Relaxed structures from a DFT study of an ordered monolayer of the alkyne C6H10 (Si-H* + R-C≡CH → Si-CH=CHR*, R = butyl) on Si(100)-(2×1), with one H on each dimer atom; 3.38 molecules per nm², 2 per cell

They can include metastable forms, forms that only their symmetry keeps from distorting, and reference structures, such as a clean host or a free molecule. Many lattices were held, and may come from another functional. Learned potentials proposed many of the starting structures, and made any amorphous part.

A slab (12 C, 32 H and 28 Si atoms), relaxed in rev-vdW-DF2 with the first 16 atoms held:
72
Lattice="5.4358 -5.4358 0 5.4358 5.4358 0 0 0 36" pbc="T T F"
H 3.521 -1.914 1
H 4.632 -0.804 1
H 0.806 0.806 1.006
H 6.239 0.804 1
H 1.912 1.912 1.006
H 7.35 1.914 1
H 3.524 3.523 1.006
H 4.63 4.63 1.006
Si 2.718 -2.718 1.928
Si 0 0 1.928
Si 5.436 0 1.928
Si 2.718 2.718 1.928
Si 4.077 -4.077 3.287
Si 1.359 -1.359 3.287
Si 6.795 -1.359 3.287
Si 4.077 1.359 3.287
Si 5.409 -2.695 4.659
Si 2.74 -0.024 4.663
Si 8.133 0.024 4.658
Si 5.463 2.694 4.658
Si 6.786 -4.08 5.949
Si 4.084 4.08 5.944
Si 4.077 -1.361 6.118
Si 6.799 1.358 6.111
Si 8.149 -2.71 7.26
Si 5.437 5.429 7.294
Si 5.434 0.008 7.523
Si 8.152 2.714 7.533
Si 4.159 -4.149 8.798
Si 6.879 -1.424 8.771
Si 3.991 1.448 8.76
Si 6.722 4.145 8.801
Si 5.978 -3.226 9.995
Si 8.66 -0.504 10.033
Si 2.238 0.488 10.042
Si 4.923 3.211 10.04
H 5.623 -2.81 11.393
H 8.239 -0.109 11.43
H 2.584 -2.075 11.539
H 6.076 1.637 11.638
C 5.353 2.465 11.699
C 2.666 0.017 11.805
C 2.748 -1.249 12.249
H 2.834 0.834 12.522
C 4.795 2.73 12.892
H 3.822 -3.591 13.017
H 4.059 3.544 12.974
H 5.622 0.079 13.282
H 5.052 -2.381 13.361
H 6.988 1.136 13.635
C 4.093 -2.786 13.728
C 3.026 -1.685 13.659
C 6.017 0.788 14.034
H 2.085 -2.078 14.093
C 5.061 1.973 14.165
H 3.316 -0.816 14.277
H 6.992 -1.782 14.415
H 10.514 0.136 14.369
H 4.089 1.623 14.572
H 6.335 -4.12 14.782
H 8.274 -0.665 14.925
H 5.437 2.68 14.933
C 5.351 -4.511 15.091
C 4.299 -3.398 15.112
C 7.289 -1.072 15.205
C 6.259 0.049 15.35
H 8.774 1.639 15.484
H 5.302 -0.364 15.72
H 4.6 -2.613 15.829
H 5.471 -4.981 16.08
H 7.414 -1.641 16.14
H 6.597 0.767 16.121

A slab (12 C, 32 H and 28 Si atoms), relaxed in rev-vdW-DF2 with the first 16 atoms held:
72
Lattice="8.1537 -2.7179 0 5.4358 5.4358 0 0 0 36" pbc="T T F"
H 4.632 -0.804 1
H 0.806 0.806 1.006
H 6.239 0.804 1
H 1.912 1.912 1.006
H 7.35 1.914 1
H 3.523 3.524 1.006
H 8.957 3.522 1
H 4.63 4.63 1.006
Si 0 0 1.928
Si 5.436 0 1.928
Si 2.718 2.718 1.928
Si 8.154 2.718 1.928
Si 6.795 -1.359 3.287
Si 4.077 1.359 3.287
Si 9.513 1.359 3.287
Si 6.795 4.077 3.287
Si 2.742 -0.023 4.651
Si 8.13 0.022 4.654
Si 5.46 2.695 4.651
Si 10.848 2.741 4.654
Si 1.362 1.358 5.936
Si 4.08 4.076 5.936
Si 4.074 -1.358 6.098
Si 6.792 1.36 6.099
Si 0.003 -0.001 7.261
Si 2.721 2.717 7.261
Si 5.426 0.008 7.505
Si 8.145 2.725 7.506
Si 6.879 -1.413 8.744
Si 9.597 1.304 8.746
Si 3.992 1.43 8.771
Si 6.71 4.147 8.771
Si 8.68 -0.494 9.958
Si 2.204 0.487 10.018
Si 11.4 2.226 9.958
Si 4.923 3.206 10.019
H 8.315 -0.096 11.36
H 5.329 0.613 11.425
H 11.036 2.624 11.361
H 8.047 3.33 11.425
C 2.528 -0.027 11.794
C 5.245 2.691 11.794
C 5.378 1.41 12.184
C 8.096 4.128 12.183
H 2.576 0.763 12.558
H 5.294 3.481 12.559
H 6.648 -0.845 12.944
H 9.367 1.874 12.945
H 7.693 0.478 13.444
H 10.411 3.197 13.447
C 5.574 0.916 13.587
C 8.292 3.634 13.587
C 6.76 -0.051 13.707
C 9.477 2.668 13.708
H 4.659 0.376 13.899
H 7.376 3.095 13.899
H 7.99 -2.446 14.347
H 2.967 -0.951 14.284
H 10.718 0.282 14.346
H 5.686 1.766 14.285
H 9.04 -1.149 14.946
H 11.757 1.576 14.967
C 8.088 -1.672 15.128
C 6.909 -0.699 15.081
C 10.805 1.05 15.134
C 9.623 2.019 15.083
H 5.974 -1.227 15.339
H 8.689 1.489 15.336
H 7.036 0.083 15.853
H 9.744 2.801 15.856
H 8.164 -2.18 16.102
H 10.872 0.534 16.104

A slab (12 C, 32 H and 28 Si atoms), relaxed in rev-vdW-DF2 with the first 16 atoms held:
72
Lattice="5.4358 -5.4358 0 5.4358 5.4358 0 0 0 36" pbc="T T F"
H 3.521 -1.914 1
H 4.632 -0.804 1
H 0.806 0.806 1.006
H 6.239 0.804 1
H 1.912 1.912 1.006
H 7.35 1.914 1
H 3.524 3.523 1.006
H 4.63 4.63 1.006
Si 2.718 -2.718 1.928
Si 0 0 1.928
Si 5.436 0 1.928
Si 2.718 2.718 1.928
Si 4.077 -4.077 3.287
Si 1.359 -1.359 3.287
Si 6.795 -1.359 3.287
Si 4.077 1.359 3.287
Si 5.411 -2.695 4.661
Si 2.742 -0.023 4.657
Si 8.131 0.025 4.657
Si 5.459 2.694 4.661
Si 9.51 -1.357 5.947
Si 1.36 1.357 5.947
Si 4.075 -1.356 6.113
Si 6.799 1.357 6.112
Si 8.146 -2.711 7.277
Si 5.442 5.428 7.278
Si 2.719 -2.717 7.525
Si 5.438 0.001 7.524
Si 4.169 -4.145 8.772
Si 6.856 -1.444 8.793
Si 4.01 1.451 8.77
Si 6.71 4.138 8.793
Si 8.649 -0.483 9.999
Si 2.236 0.495 9.997
Si 5.948 -3.243 10.057
Si 4.911 3.229 10.057
H 8.246 -0.043 11.383
H 2.679 0.092 11.381
C 5.429 -2.798 11.801
C 5.36 2.704 11.799
H 4.504 -2.209 11.915
H 5.958 1.785 11.905
H 7.035 -3.71 12.829
H 4.441 4.299 12.84
C 6.1 -3.137 12.917
C 5.021 3.368 12.919
H 7.584 -0.937 13.275
H 1.771 -0.565 13.267
H 2.623 -1.971 13.883
H 6.181 -0.105 13.924
C 2.097 -1.051 14.202
C 7.108 -0.629 14.222
C 5.698 -2.758 14.311
H 4.734 -2.225 14.277
H 3.877 0.214 14.312
H 8.362 1.159 14.346
H 5.949 1.998 14.263
C 5.414 2.96 14.308
H 5.538 -3.675 14.911
H 4.504 2.794 14.917
C 6.743 -1.878 15.022
C 3.053 -0.132 14.958
C 8.031 0.321 14.981
C 6.3 4.001 15.017
H 7.66 -2.466 15.211
H 5.71 4.912 15.228
H 8.934 -0.206 15.332
H 2.526 0.761 15.333
H 3.497 -0.641 15.831
H 7.532 0.745 15.87
H 6.348 -1.59 16.014
H 6.605 3.595 16
